Relaxed crystal structures

CaFe2As2 (I4/mmm), no spin, relaxed in r2SCAN:
{"group": "I4/mmm", "cell": {"a": 3.947, "c": 10.382}, "sites": [["Ca", "2a", 0, 0, 0], ["Fe", "4d", 0, 0.5, 0.25], ["As", "4e", 0, 0, 0.3605]]}
